Relaxed surfaces of NiPd3Si4 (Pm)

Miller indices refer to the conventional cell with roughly a = 5.5 Å, b = 3.4 Å, c = 6.0 Å, beta = 90.2°. A slab's termination, or an adsorbate's site, needn't be the most stable one. Unless it was free, the lattice is the bulk crystal's, which may come from another functional.

A (011) slab (3 Ni, 9 Pd and 12 Si atoms), relaxed in RPBE with the first 14 atoms held:
24
Lattice="5.5711 0 0 0.0217 7.0086 0 0 0 22.2922" pbc="T T F"
Si 3.786 0.208 6.116
Si 4.71 3.806 6.107
Pd 0.027 1.604 6.839
Pd 2.784 5.13 6.822
Pd 2.855 2.312 7.103
Ni 5.501 5.818 7.149
Si 1.759 0.184 7.779
Si 0.963 3.81 7.851
Si 3.88 5.724 8.891
Si 4.645 2.338 8.958
Pd 0.034 0.145 9.699
Pd 2.768 3.69 9.721
Pd 2.802 0.788 10.061
Ni 5.563 4.289 10.06
Si 0.974 2.266 10.817
Si 1.751 5.673 10.805
Si 4.586 0.799 12.004
Si 3.836 4.206 11.956
Pd 2.728 2.176 12.728
Pd 0.046 5.635 12.678
Ni 0.024 2.846 12.791
Pd 2.772 6.347 12.908
Si 0.881 0.829 13.688
Si 1.773 4.215 13.653

A (011) slab with O added as an adsorbate (3 Ni, 1 O, 9 Pd and 12 Si atoms), relaxed in RPBE with the first 14 atoms held:
25
Lattice="5.5711 0 0 0.0217 7.0086 0 0 0 22.2922" pbc="T T F"
Si 0.865 0.811 6.072
Si 1.763 4.209 6.103
Pd 2.77 6.341 6.842
Ni 5.57 2.841 6.928
Pd 2.712 2.169 7.039
Pd 0.044 5.628 7.105
Si 4.571 0.791 7.773
Si 3.831 4.196 7.824
Si 0.933 2.274 8.891
Si 1.784 5.672 8.951
Pd 2.802 0.788 9.731
Ni 5.563 4.289 9.732
Pd 0.034 0.145 10.094
Pd 2.768 3.69 10.071
Si 3.833 5.749 10.751
Si 4.625 2.28 10.91
Si 1.759 0.269 12.041
Si 0.963 3.603 12.043
Ni 0.029 5.66 12.286
Pd 2.853 2.346 12.731
Pd 2.787 5.221 12.798
Pd 5.52 1.51 13.203
Si 4.633 3.867 13.744
Si 4.652 6.419 14.162
O 4.727 4.985 15.101

A (011) slab with O added as an adsorbate (3 Ni, 1 O, 9 Pd and 12 Si atoms), relaxed in RPBE with the first 14 atoms held:
25
Lattice="5.5711 0 0 0.0217 7.0086 0 0 0 22.2922" pbc="T T F"
Si 3.786 0.208 6.116
Si 4.71 3.806 6.107
Pd 0.027 1.604 6.839
Pd 2.784 5.13 6.822
Pd 2.855 2.312 7.103
Ni 5.501 5.818 7.149
Si 1.759 0.184 7.779
Si 0.963 3.81 7.851
Si 3.88 5.724 8.891
Si 4.645 2.338 8.958
Pd 0.034 0.145 9.699
Pd 2.768 3.69 9.721
Pd 2.802 0.788 10.061
Ni 5.563 4.289 10.06
Si 0.975 2.266 10.824
Si 1.763 5.67 10.814
Si 4.548 0.788 12.025
Si 3.836 4.19 11.965
Pd 0.069 5.622 12.644
Pd 2.707 2.189 12.747
Ni 0.012 2.809 12.798
Pd 2.789 6.304 12.888
Si 0.897 0.78 13.581
Si 1.654 4.169 13.864
O 2.141 4.449 15.318

A (011) slab with O added as an adsorbate (3 Ni, 1 O, 9 Pd and 12 Si atoms), relaxed in RPBE with the first 14 atoms held:
25
Lattice="5.5711 0 0 0.0217 7.0086 0 0 0 22.2922" pbc="T T F"
Si 0.865 0.811 6.072
Si 1.763 4.209 6.103
Pd 2.77 6.341 6.842
Ni 5.57 2.841 6.928
Pd 2.712 2.169 7.039
Pd 0.044 5.628 7.105
Si 4.571 0.791 7.773
Si 3.831 4.196 7.824
Si 0.933 2.274 8.891
Si 1.784 5.672 8.951
Pd 2.802 0.788 9.731
Ni 5.563 4.289 9.732
Pd 0.034 0.145 10.094
Pd 2.768 3.69 10.071
Si 4.629 2.335 10.798
Si 3.886 5.721 10.848
Si 1.732 0.224 12.034
Si 0.944 3.837 11.965
Ni 5.485 5.847 12.625
Pd 2.867 2.35 12.687
Pd 0.026 1.684 12.914
Pd 2.787 5.171 12.931
Si 3.797 0.254 13.552
Si 4.631 3.859 13.86
O 5.08 3.753 15.348

A (011) slab (3 Ni, 9 Pd and 12 Si atoms), relaxed in RPBE with the first 14 atoms held:
24
Lattice="5.5711 0 0 0.0217 7.0086 0 0 0 22.2922" pbc="T T F"
Si 0.865 0.811 6.072
Si 1.763 4.209 6.103
Pd 2.77 6.341 6.842
Ni 5.57 2.841 6.928
Pd 2.712 2.169 7.039
Pd 0.044 5.628 7.105
Si 4.571 0.791 7.773
Si 3.831 4.196 7.824
Si 0.933 2.274 8.891
Si 1.784 5.672 8.951
Pd 2.802 0.788 9.731
Ni 5.563 4.289 9.732
Pd 0.034 0.145 10.094
Pd 2.768 3.69 10.071
Si 4.616 2.327 10.807
Si 3.878 5.727 10.86
Si 0.951 3.804 11.946
Si 1.75 0.187 12.013
Ni 5.493 5.824 12.617
Pd 2.842 2.312 12.688
Pd 0.012 1.609 12.933
Pd 2.779 5.132 12.938
Si 3.786 0.202 13.672
Si 4.695 3.81 13.68

A (011) slab with OH added as an adsorbate (1 H, 3 Ni, 1 O, 9 Pd and 12 Si atoms), relaxed in RPBE with the first 14 atoms held:
26
Lattice="5.5711 0 0 0.0217 7.0086 0 0 0 22.2922" pbc="T T F"
Si 3.786 0.208 6.116
Si 4.71 3.806 6.107
Pd 0.027 1.604 6.839
Pd 2.784 5.13 6.822
Pd 2.855 2.312 7.103
Ni 5.501 5.818 7.149
Si 1.759 0.184 7.779
Si 0.963 3.81 7.851
Si 3.88 5.724 8.891
Si 4.645 2.338 8.958
Pd 0.034 0.145 9.699
Pd 2.768 3.69 9.721
Pd 2.802 0.788 10.061
Ni 5.563 4.289 10.06
Si 0.971 2.263 10.819
Si 1.744 5.68 10.791
Si 4.589 0.783 12.009
Si 3.861 4.196 11.98
Pd 2.731 2.178 12.727
Pd 0.076 5.623 12.729
Ni 0.027 2.815 12.805
Pd 2.777 6.317 12.873
Si 0.89 0.804 13.658
Si 1.74 4.171 13.752
O 2.041 4.291 15.395
H 2.477 3.523 15.797

A (011) slab with OH added as an adsorbate (1 H, 3 Ni, 1 O, 9 Pd and 12 Si atoms), relaxed in RPBE with the first 14 atoms held:
26
Lattice="5.5711 0 0 0.0217 7.0086 0 0 0 22.2922" pbc="T T F"
Si 0.865 0.811 6.072
Si 1.763 4.209 6.103
Pd 2.77 6.341 6.842
Ni 5.57 2.841 6.928
Pd 2.712 2.169 7.039
Pd 0.044 5.628 7.105
Si 4.571 0.791 7.773
Si 3.831 4.196 7.824
Si 0.933 2.274 8.891
Si 1.784 5.672 8.951
Pd 2.802 0.788 9.731
Ni 5.563 4.289 9.732
Pd 0.034 0.145 10.094
Pd 2.768 3.69 10.071
Si 4.62 2.327 10.803
Si 3.889 5.718 10.829
Si 0.943 3.822 11.946
Si 1.732 0.199 12.038
Pd 2.836 2.312 12.696
Ni 5.462 5.832 12.672
Pd 0.007 1.632 12.943
Pd 2.792 5.159 12.894
Si 4.687 3.821 13.644
Si 3.8 0.233 13.755
O 3.496 0.127 15.399
H 3.127 0.924 15.811
